Relaxed structures: LuSeH

In LuSeH, every Lu atom was replaced by Y or La. Each began in the structure of LuSeH, and the atoms and the lattice relaxed within its symmetry.

LuSeH (P-6m2), relaxed in HSE06 (VASP):
{"group": "P-6m2", "cell": {"a": 3.758, "c": 3.845}, "sites": [["H", "1a", 0, 0, 0], ["Lu", "1e", "2/3", "1/3", 0], ["Se", "1d", "1/3", "2/3", 0.5]]}

LuSeH (P-6m2), relaxed in WC (GPAW):
{"group": "P-6m2", "cell": {"a": 3.703, "c": 3.783}, "sites": [["H", "1a", 0, 0, 0], ["Lu", "1e", "2/3", "1/3", 0], ["Se", "1d", "1/3", "2/3", 0.5]]}

LuSeH (P-6m2), relaxed in BEEF-vdW (VASP):
{"group": "P-6m2", "cell": {"a": 3.775, "c": 3.879}, "sites": [["H", "1a", 0, 0, 0], ["Lu", "1e", "2/3", "1/3", 0], ["Se", "1d", "1/3", "2/3", 0.5]]}

LuSeH (P-6m2), relaxed in SCAN (VASP):
{"group": "P-6m2", "cell": {"a": 3.727, "c": 3.814}, "sites": [["H", "1a", 0, 0, 0], ["Lu", "1e", "2/3", "1/3", 0], ["Se", "1d", "1/3", "2/3", 0.5]]}

YSeH (P-6m2), relaxed in HSE06 (VASP):
{"group": "P-6m2", "cell": {"a": 3.825, "c": 3.895}, "sites": [["H", "1a", 0, 0, 0], ["Se", "1d", "1/3", "2/3", 0.5], ["Y", "1e", "2/3", "1/3", 0]]}

YSeH (P-6m2), relaxed in BEEF-vdW (VASP):
{"group": "P-6m2", "cell": {"a": 3.856, "c": 3.94}, "sites": [["H", "1a", 0, 0, 0], ["Se", "1d", "1/3", "2/3", 0.5], ["Y", "1e", "2/3", "1/3", 0]]}

YSeH (P-6m2), relaxed in SCAN (VASP):
{"group": "P-6m2", "cell": {"a": 3.834, "c": 3.909}, "sites": [["H", "1a", 0, 0, 0], ["Se", "1d", "1/3", "2/3", 0.5], ["Y", "1e", "2/3", "1/3", 0]]}

LaSeH (P-6m2), relaxed in PBEsol (VASP):
{"group": "P-6m2", "cell": {"a": 4.043, "c": 4.05}, "sites": [["H", "1a", 0, 0, 0], ["La", "1e", "2/3", "1/3", 0], ["Se", "1d", "1/3", "2/3", 0.5]]}

LaSeH (P-6m2), relaxed in r2SCAN (VASP):
{"group": "P-6m2", "cell": {"a": 4.091, "c": 4.126}, "sites": [["H", "1a", 0, 0, 0], ["La", "1e", "2/3", "1/3", 0], ["Se", "1d", "1/3", "2/3", 0.5]]}

LaSeH (P-6m2), relaxed in WC (GPAW):
{"group": "P-6m2", "cell": {"a": 4.047, "c": 4.057}, "sites": [["H", "1a", 0, 0, 0], ["La", "1e", "2/3", "1/3", 0], ["Se", "1d", "1/3", "2/3", 0.5]]}

LaSeH (P-6m2), relaxed in BEEF-vdW (VASP):
{"group": "P-6m2", "cell": {"a": 4.115, "c": 4.154}, "sites": [["H", "1a", 0, 0, 0], ["La", "1e", "2/3", "1/3", 0], ["Se", "1d", "1/3", "2/3", 0.5]]}

LaSeH (P-6m2), relaxed in SCAN (VASP):
{"group": "P-6m2", "cell": {"a": 4.088, "c": 4.126}, "sites": [["H", "1a", 0, 0, 0], ["La", "1e", "2/3", "1/3", 0], ["Se", "1d", "1/3", "2/3", 0.5]]}

LaSeH (P-6m2), held on the lattice of LuSeH, relaxed in HSE06 (VASP):
{"group": "P-6m2", "cell": {"a": 3.759, "c": 3.843}, "sites": [["H", "1a", 0, 0, 0], ["La", "1e", "2/3", "1/3", 0], ["Se", "1d", "1/3", "2/3", 0.5]]}

LaSeH (P-6m2), held on the lattice of LuSeH, relaxed in PBEsol (VASP):
{"group": "P-6m2", "cell": {"a": 3.703, "c": 3.779}, "sites": [["H", "1a", 0, 0, 0], ["La", "1e", "2/3", "1/3", 0], ["Se", "1d", "1/3", "2/3", 0.5]]}

LaSeH (P-6m2), held on the lattice of LuSeH, relaxed in r2SCAN (VASP):
{"group": "P-6m2", "cell": {"a": 3.744, "c": 3.839}, "sites": [["H", "1a", 0, 0, 0], ["La", "1e", "2/3", "1/3", 0], ["Se", "1d", "1/3", "2/3", 0.5]]}

LaSeH (P-6m2), held on the lattice of LuSeH, relaxed in BEEF-vdW (VASP):
{"group": "P-6m2", "cell": {"a": 3.775, "c": 3.879}, "sites": [["H", "1a", 0, 0, 0], ["La", "1e", "2/3", "1/3", 0], ["Se", "1d", "1/3", "2/3", 0.5]]}

LaSeH (P-6m2), held on the lattice of LuSeH, relaxed in SCAN (VASP):
{"group": "P-6m2", "cell": {"a": 3.728, "c": 3.814}, "sites": [["H", "1a", 0, 0, 0], ["La", "1e", "2/3", "1/3", 0], ["Se", "1d", "1/3", "2/3", 0.5]]}
